Relaxed structures: amorphous Nb43Te57 oxide

A learned potential made each cell by melting and quenching, and DFT then relaxed it at 0 K.

A cell of the glass, with its volume free (Nb14O71Te18), relaxed in r2SCAN+rVV10:
103
Lattice="11.7454 0 0 0 11.7454 0 0 0 11.7454" pbc="T T T"
O 0.04 9.004 0.001
O 2.681 8.915 0.345
O 5.578 6.942 0.363
O 9.961 4.939 0.636
O 10.761 0.865 0.93
Te 3.412 10.548 0.944
O 8.612 2.478 0.962
O 7.193 9.659 1.115
O 2.786 6.263 1.182
O 6.064 0.239 1.259
O 3.526 3.328 1.366
O 7.427 5.129 1.624
Te 6.946 7.025 1.627
Te 0.05 9.44 1.823
Te 0.26 1.809 1.92
Nb 8.895 3.983 2.035
O 1.561 10.498 2.121
O 4.478 9.829 2.313
O 0.653 7.75 2.441
O 10.852 3.271 2.535
O 0.932 5.091 2.534
Te 6.521 10.674 2.55
O 5.405 6.431 2.93
O 8.277 11.656 2.944
Te 2.155 6.451 3.087
Te 3.841 3.052 3.201
O 11.648 0.893 3.511
O 2.395 1.932 3.503
O 8.095 2.988 3.518
O 9.575 5.085 3.619
O 3.26 4.764 3.74
Nb 11.517 4.634 4.122
Nb 8.067 1.117 4.366
O 6.355 0.968 4.632
O 0.887 6.107 4.725
O 6.931 5.056 4.773
Te 5.492 6.305 4.818
O 6.469 7.94 4.842
O 0.461 3.169 4.872
O 1.608 11.153 5.052
Nb 0.987 1.167 5.192
Te 2.773 9.613 5.18
Nb 8.634 4.302 5.31
O 9.099 2.502 5.677
O 1.196 8.601 5.675
O 8.825 0.033 5.819
O 10.471 5.023 5.826
O 8.881 7.319 6.139
O 3.586 7.922 6.202
O 2.442 1.813 6.286
O 11.359 0.898 6.369
Te 7.456 8.597 6.536
O 3.872 4.48 6.585
Te 1.544 6.993 6.764
O 3.356 10.348 6.819
O 8.412 4.748 7.078
O 6.612 6.849 7.157
Nb 9.503 1.103 7.262
O 11.446 7.1 7.297
Nb 3.252 3.096 7.437
Nb 9.798 6.189 7.432
O 1.233 3.896 7.598
O 7.688 1.747 7.743
O 8.932 9.146 7.921
O 5.798 9.187 7.859
O 4.846 2.184 7.979
Nb 3.986 8.864 7.996
O 10.416 2.486 8.197
O 1.977 8.082 8.283
O 6.139 4.442 8.636
O 4.379 6.93 8.658
O 10.623 4.932 8.798
O 9.529 11.614 8.752
Te 6.148 6.283 8.933
Nb 6.481 2.368 9.024
Nb 0.117 3.527 8.955
O 8.761 6.759 8.965
O 11.651 9.536 9.074
O 2.796 3.097 9.411
O 3.165 9.693 9.483
Te 9.339 9.871 9.574
Te 2.078 0.726 9.805
O 0.476 1.704 9.806
O 6.228 0.638 9.898
Nb 1.296 9.093 10.065
O 7.449 9.805 10.05
O 7.984 2.702 10.22
O 1.535 7.046 10.612
Te 8.993 5.755 10.723
O 10.652 6.733 10.658
O 5.323 2.874 10.767
O 0.637 4.364 10.781
O 1.389 11.018 10.786
O 3.786 5.187 10.859
Te 9.381 1.688 11.151
Nb 3.667 3.317 11.154
Nb 6.559 11.052 11.183
O 4.896 10.249 11.314
O 8.503 0.078 11.375
O 2.762 1.479 11.385
Te 3.649 7.037 11.424
Te 0.311 5.971 11.734
O 8.211 7.144 11.738

A cell of the glass, with its volume free (Nb12O66Te18), relaxed in r2SCAN+rVV10:
96
Lattice="11.3562 0 0 0 11.3562 0 0 0 11.3562" pbc="T T T"
O 8.657 6.867 0.095
Te 11.063 9.724 0.202
Te 11.043 2.121 0.28
Nb 8.487 4.894 0.336
O 1.271 4.388 0.431
O 3.752 5.968 0.621
O 5.958 7.746 0.682
Nb 3.219 3.903 0.79
O 3.372 2.076 0.965
O 0.92 0.835 1.062
O 7.759 3.215 1.088
O 0.407 8.028 1.05
O 5.211 4.08 1.229
Nb 2.682 0.209 1.572
Nb 5.467 6.158 1.632
O 9.776 5.121 1.849
O 10.107 9.963 1.833
O 7.316 5.672 1.883
Te 6.241 2.468 1.96
O 2.273 9.821 2.148
O 4.654 11.184 2.101
O 2.694 4.171 2.631
O 8.121 8.118 2.777
Te 8.171 10.022 2.84
O 7.845 1.301 2.881
Te 0.719 8.393 2.949
Nb 8.96 6.357 3.05
Te 4.729 9.626 3.144
O 4.989 6.646 3.231
O 2.064 7.08 3.239
O 2.524 0.838 3.441
Te 9.192 2.49 3.494
O 10.648 7.077 3.48
O 6.481 3.568 3.563
Te 1.346 4.893 3.789
O 6.449 9.967 3.904
O 10.364 1.12 3.968
O 8.345 5.377 4.444
O 9.156 10.064 4.435
O 0.809 10.515 4.61
O 1.265 3.159 4.708
O 3.822 10.184 4.705
O 2.72 5.312 5.077
Nb 2.37 0.141 5.188
O 8.557 2.773 5.215
Te 3.355 7.116 5.31
Nb 6.947 4.088 5.381
Nb 10.497 11.101 5.398
O 11.308 5.206 5.714
O 5.705 5.425 5.807
O 1.787 7.85 5.933
O 3.444 1.492 6.09
O 9.118 7.436 6.146
O 0.673 1.067 6.162
O 5.824 2.717 6.194
Te 0.303 3.031 6.401
O 9.342 0.411 6.738
O 10.925 9.699 6.744
O 2.312 10.321 6.836
Nb 10.331 6.207 7.012
Te 4.132 2.903 7.097
O 7.839 4.49 7.113
O 6.366 7.668 7.139
O 3.777 6.61 7.173
O 1.749 3.349 7.544
Nb 1.095 9.02 7.566
Te 8.129 8.273 7.705
Te 5.492 6.083 7.798
O 0.203 7.257 7.871
O 10.248 4.647 8.089
O 8.84 6.748 8.495
O 4.568 1.843 8.57
O 9.673 2.227 8.565
Te 9.664 0.374 8.71
O 7.145 2.563 8.813
Nb 8.525 3.866 8.787
O 3.206 8.853 8.908
O 7.854 11.352 9.13
O 0.919 9.874 9.188
Te 3.167 10.764 9.241
O 5.094 10.775 9.32
Nb 6.208 1.027 9.484
O 7.082 8.4 9.527
O 4.817 6.663 9.584
Te 1.303 4.437 9.838
O 1.987 6.468 9.844
O 0.759 2.404 10.12
O 3.111 3.909 10.124
O 7.455 4.874 10.064
Te 3.393 7.476 10.523
O 9.658 9.103 10.482
O 9.733 3.923 10.637
O 10.007 0.725 10.891
O 3.026 10.763 11.124
O 6.153 1.375 11.211
Te 7.727 8.492 11.249
